Relaxed crystal structures

Zn2Ge2SbAs3 (C2), relaxed in r2SCAN+rVV10:
{"group": "C2", "cell": {"a": 12.729, "b": 5.749, "c": 5.777, "beta": 116.57}, "sites": [["Zn", "4c", 0.1312, 0, 0.8677], ["Ge", "4c", 0.1283, 0.4747, 0.3892], ["Sb", "2a", 0, 0.7418, 0], ["As", "2b", 0, 0.2326, 0.5], ["As", "4c", 0.2498, 0.7352, 0.7471]]}

Cd2Ge2SbAs3 (C2), relaxed in r2SCAN+rVV10:
{"group": "C2", "cell": {"a": 12.909, "b": 6.034, "c": 6.095, "beta": 117.25}, "sites": [["Cd", "4c", 0.1317, 0, 0.8701], ["Ge", "4c", 0.1285, 0.4752, 0.3894], ["Sb", "2a", 0, 0.7136, 0], ["As", "2b", 0, 0.2578, 0.5], ["As", "4c", 0.2497, 0.7332, 0.7196]]}

Cd2Si2SbAs3 (C2), relaxed in r2SCAN+rVV10:
{"group": "C2", "cell": {"a": 12.577, "b": 5.972, "c": 6.04, "beta": 117.58}, "sites": [["Cd", "4c", 0.1311, 0, 0.8698], ["Si", "4c", 0.1294, 0.4746, 0.3905], ["Sb", "2a", 0, 0.7026, 0], ["As", "2b", 0, 0.2694, 0.5], ["As", "4c", 0.2498, 0.732, 0.7089]]}
